Relaxed point defects in ZnAl2O4 (Fd-3m)

Each is one defect in a periodic cell, named by the atoms that it adds and removes. Nearby atoms may have rearranged, and its site needn't be the most stable one. Unless it was free, the lattice is the bulk crystal's, which may come from another functional.

One O vacancy (Al24O47Zn12, charge +2), loosely relaxed in r2SCAN:
83
Lattice="-8.0788 -4.0394 4.0394 -4.0394 4.0394 8.0788 -4.0394 8.0788 -4.0394" pbc="T T T"
Al -4.048 6.023 -2.022
O -5.947 6.158 -1.916
O -9.979 3.911 -0.114
O -4.136 6.169 -0.134
O -5.937 7.955 -0.11
Al -2.042 2.036 0.006
Al -8.076 4.037 0.012
Al -6.024 6.052 -0.023
O -3.919 1.899 0.138
O -6.18 4.165 0.128
O -7.971 5.953 0.158
Zn -11.369 4.802 0.752
Zn -7.067 1.007 1.013
Zn -7.075 9.082 0.992
O -3.922 0.113 1.92
O -10.233 1.888 1.888
O -2.122 1.904 1.919
O -7.973 4.194 1.918
O -6.069 5.946 1.897
Al -2.04 0 2.032
Al -4.028 2.016 2.037
Al -6.016 4.024 2.013
Al -7.842 6.059 2.021
O -8.202 -0.113 2.132
O -5.946 2.137 2.132
O -12.234 3.911 2.142
O -4.134 3.913 2.138
O -8.291 7.876 2.088
Zn -5.051 -1.001 3.038
Zn -9.103 3.019 3.017
Zn -4.982 7.081 3.059
O -8.288 6.132 3.833
O -10.033 7.876 3.83
O -8.198 -1.881 3.922
O -9.99 -0.112 3.919
O -4.168 2.135 3.942
O -5.944 3.952 3.908
Al -8.089 0.019 4.033
Al -6.073 2.063 4.008
Al -12.109 4.038 4.044
Al -4.029 4.042 4.04
Al -8.095 8.063 4.025
O -10.203 4.194 4.147
O -6.21 8.158 4.125
O -7.99 9.958 4.131
O -6.175 0.119 4.19
O -7.968 1.914 4.152
O -11.965 5.954 4.151
Al -10.102 6.058 4.278
Zn -7.072 5.037 5.049
Zn -11.129 9.082 5.046
Zn -11.108 1.007 5.053
O -7.932 0.12 5.947
O -6.193 2.013 5.928
O -11.993 4.164 5.941
O -7.996 8.157 5.911
Al -8.113 2.062 6.048
O -3.913 4.167 5.959
Al -6.07 0.24 6.051
Al -10.109 4.024 6.105
O -10.223 5.946 6.052
Al -12.144 6.052 6.096
Al -6.068 8.065 6.053
O -9.99 2.138 6.175
O -8.213 3.952 6.177
O -14.037 6.158 6.174
O -5.955 6.17 6.167
O -12.23 7.955 6.184
Zn -9.083 -1.001 7.07
Zn -5.048 3.068 7.072
Zn -9.063 7.081 7.14
O -8.179 2.135 7.953
O -9.982 3.912 7.987
O -12.254 6.169 7.984
Al -10.084 2.015 8.094
Al -8.08 4.042 8.093
Al -14.142 6.023 8.073
O -10.202 0.113 8.198
O -11.983 1.899 8.202
O -6.161 4.166 8.207
O -10.202 1.903 9.999
Al -10.088 0 10.08
Al -12.115 2.036 10.078

One interstitial O atom (Al24O49Zn12, charge -2), loosely relaxed in r2SCAN:
85
Lattice="-8.0788 -4.0394 4.0394 -4.0394 4.0394 8.0788 -4.0394 8.0788 -4.0394" pbc="T T T"
Al -3.986 6.066 -2.028
Al -6.038 8.045 -2.012
O -5.911 6.145 -1.902
O -9.878 3.969 -0.094
O -4.134 6.106 -0.105
O -5.989 7.862 -0.112
Al -1.991 1.981 -0.003
Al -8.022 4.043 -0.028
Al -6.055 6.011 -0.035
O -3.906 1.889 0.094
O -6.126 4.12 0.099
O -7.924 5.914 0.084
Zn -7.027 0.975 1.031
Zn -11.109 5.008 1.003
Zn -7.014 9.093 0.994
O -3.909 0.102 1.898
O -2.095 1.889 1.906
O -7.911 4.159 1.894
O -6.148 5.914 1.894
O -10.105 1.851 1.978
Al -3.988 2.005 2.012
Al -6.018 4.034 2.005
Al -8.079 6.074 1.991
O -8.163 -0.171 2.11
O -5.899 2.129 2.112
O -4.112 3.906 2.128
O -9.926 6.098 2.078
O -8.106 7.915 2.072
O -12.219 3.909 2.184
Al -10.183 8.165 2.203
Zn -9.074 3.091 3.003
Zn -5.035 -1.015 3.058
Zn -5.048 6.995 3.063
O -11.061 7.466 3.708
O -9.492 9.018 3.718
O -8.179 -1.938 3.904
O -9.982 -0.168 3.881
O -4.132 2.125 3.91
O -5.921 3.954 3.886
O -8.286 6.264 3.94
Al -8.057 0.003 3.991
O -7.967 1.927 4.03
Al -6.061 2.015 3.998
Al -10.224 5.958 3.979
Al -7.971 8.205 3.972
O -6.167 0.117 4.15
Al -12.168 3.913 4.105
Al -4.005 4.006 4.055
O -10.244 4.104 4.163
O -6.11 8.195 4.159
O -12.277 5.646 4.279
O -7.663 10.236 4.269
Zn -11.034 9.008 4.941
Zn -11.039 0.957 5.043
Zn -7.1 5.07 4.996
O -8.087 0.209 5.777
O -6.261 2.033 5.788
O -10.249 5.912 5.922
O -7.925 8.207 5.911
Al -8.101 2.052 5.968
O -11.976 4.05 6.038
O -3.901 4.105 5.962
Al -10.114 4.026 6.079
O -8.223 3.956 6.139
Al -12.14 6.009 6.057
O -5.929 6.138 6.146
Al -14.1 8.055 6.079
O -9.99 2.14 6.161
O -14.011 6.16 6.235
O -12.205 7.932 6.186
Zn -9.064 7.042 6.994
Zn -8.92 -1.014 7.122
Zn -5.045 2.854 7.129
O -8.191 2.146 7.918
O -9.959 3.909 7.976
O -12.164 6.161 7.986
Al -10.055 1.986 8.078
Al -8.051 4.012 8.064
Al -14.007 6.104 8.148
O -10.184 0.088 8.202
O -11.968 1.862 8.204
O -6.154 4.131 8.19
O -10.186 1.883 9.988
Al -12.096 1.958 10.099
Al -14.112 4.011 10.093

One interstitial Al atom (Al25O48Zn12, charge +3), loosely relaxed in r2SCAN:
85
Lattice="-8.0788 -4.0394 4.0394 -4.0394 4.0394 8.0788 -4.0394 8.0788 -4.0394" pbc="T T T"
Al -2.032 4.05 -2.01
Al -4.026 6.098 -1.993
O -5.931 6.213 -1.875
O -9.953 4.021 -0.083
O -4.164 6.252 -0.079
O -6.144 8.014 -0.084
Al -2.051 1.995 -0.018
Al -8.064 4.049 0.023
Al -6.005 6.056 0.018
O -3.968 1.839 0.123
O -6.182 4.206 0.119
O -7.974 6.157 0.102
Zn -7.065 0.978 1.016
Zn -11.117 5.092 1.044
Zn -6.7 9.244 1.301
O -10.21 1.935 1.95
O -2.174 1.874 1.886
O -7.961 4.206 1.901
O -6.181 5.969 1.899
O -8.155 8.025 1.926
Al -1.992 0.005 1.981
Al -4.061 2.041 1.965
Al -6.057 4.047 2.022
O -8.212 -0.149 2.12
O -3.968 0.062 2.109
O -5.94 2.125 2.14
O -4.157 3.886 2.144
Al -8.061 6.057 2.077
O -12.255 3.978 2.189
O -9.952 6.213 2.153
Zn -5.144 -1.423 2.711
Zn -9.07 3.052 3.044
Zn -5.049 7.1 3.033
O -8.215 -1.941 3.895
O -10.018 -0.145 3.921
O -5.942 3.884 3.922
O -8.157 6.256 3.916
O -9.927 8.015 3.9
Al -8.127 -0.051 4.002
Al -4.105 0.053 4.039
O -4.126 1.932 3.956
Al -6.122 2.037 4.018
Al -4.056 4.019 4.032
O -5.984 0.048 4.095
O -7.96 1.836 4.112
Al -12.049 4.094 4.057
Al -10.073 6.097 4.054
Al -8.057 8.137 4.109
O -10.181 4.198 4.155
O -11.998 5.992 4.182
O -6.173 8.247 4.15
O -7.943 10.031 4.168
Zn -11.129 0.995 5.031
Zn -7.086 5.04 5.026
Zn -11.063 9.122 5.031
O -7.954 0.072 5.884
O -6.201 1.871 5.907
O -3.969 4.082 5.917
O -12.013 4.21 5.945
O -10.173 5.976 5.949
Al -8.105 1.99 6.027
Al -10.095 4.048 6.046
O -7.965 8.238 5.979
Al -6.104 0.002 6.084
O -9.999 2.123 6.127
O -8.2 3.893 6.133
Al -12.017 6.135 6.113
O -5.997 6.164 6.164
O -12.21 8.073 6.208
O -13.878 6.316 6.332
Zn -9.096 -1.034 7.031
Zn -5.092 2.998 7.066
Zn -9.075 7.094 7.09
O -9.996 3.89 7.949
Al -10.167 1.969 7.974
O -8.23 2.105 7.955
Al -8.11 4.001 8.004
O -12.178 6.228 8.02
O -12.07 1.857 8.134
O -10.249 0.041 8.161
O -6.239 4.111 8.208
Al -14.091 6.129 8.184
O -10.385 1.811 9.829
Al -12.226 1.974 10.046
Al -10.127 0.009 10.091

Al in place of one Zn atom (Al25O48Zn11, charge +1), relaxed in r2SCAN:
84
Lattice="-8.0788 -4.0394 4.0394 -4.0394 4.0394 8.0788 -4.0394 8.0788 -4.0394" pbc="T T T"
Al -4.025 6.038 -2.033
O -5.911 6.194 -1.926
O -4.131 6.198 -0.148
O -5.913 7.978 -0.145
Al -2.028 2.004 0.008
O -10.066 4.001 -0.031
Al -8.064 4.051 0.007
Al -6.044 6.065 -0.013
O -3.922 1.901 0.113
O -6.166 4.163 0.105
O -7.956 5.95 0.104
Zn -7.076 1.008 1.015
Al -11.107 5.048 1.006
Zn -7.065 9.085 1.006
O -3.918 0.116 1.899
O -10.207 1.892 1.907
O -2.125 1.902 1.902
O -7.964 4.157 1.899
O -6.165 5.949 1.888
Al -2.025 0.008 2.003
Al -4.039 2.021 2.015
O -12.145 4.003 2.049
Al -6.048 4.041 2.012
Al -8.063 6.048 2.002
O -10.063 6.09 2.049
O -5.944 2.136 2.129
O -4.147 3.926 2.125
O -8.216 7.935 2.116
O -8.18 -0.147 2.158
Zn -5.04 -1 3.015
Zn -9.078 3.025 3.036
Zn -5.043 7.061 3.025
O -9.956 -0.147 3.933
O -4.15 2.132 3.921
O -5.941 3.929 3.917
O -8.219 6.154 3.894
O -9.997 7.935 3.899
O -8.11 -1.991 4.003
Al -8.067 0.007 4.046
Al -6.056 2.024 4.031
Al -4.039 4.038 4.031
Al -12.106 4.051 4.049
Al -8.081 8.059 4.031
O -6.172 0.109 4.15
Al -10.11 6.049 4.052
O -7.965 9.97 4.149
O -7.961 1.902 4.153
O -10.214 4.158 4.15
O -12.009 5.95 4.157
O -6.174 8.175 4.156
Zn -11.098 1.009 5.038
Zn -7.067 5.049 5.047
Zn -11.108 9.085 5.049
O -7.963 0.109 5.94
O -6.178 1.9 5.935
O -3.924 4.149 5.948
O -12.008 4.163 5.947
O -10.225 5.949 5.949
O -7.958 8.175 5.939
Al -6.069 0.007 6.045
Al -8.081 2.024 6.057
Al -10.1 4.041 6.065
Al -12.127 6.065 6.07
Al -6.051 8.057 6.062
O -9.984 2.136 6.169
O -8.195 3.929 6.172
O -14.039 6.194 6.201
O -5.915 6.151 6.198
O -12.259 7.978 6.201
Zn -9.098 -0.999 7.074
Zn -5.06 3.013 7.054
Zn -9.088 7.061 7.071
O -8.192 2.132 7.963
O -9.989 3.925 7.966
O -12.261 6.199 7.982
Al -10.097 2.02 8.074
Al -8.082 4.038 8.075
Al -14.147 6.039 8.089
O -10.215 0.116 8.195
O -12 1.901 8.191
O -6.165 4.149 8.189
O -10.212 1.901 9.988
Al -10.11 0.007 10.088
Al -12.106 2.004 10.084
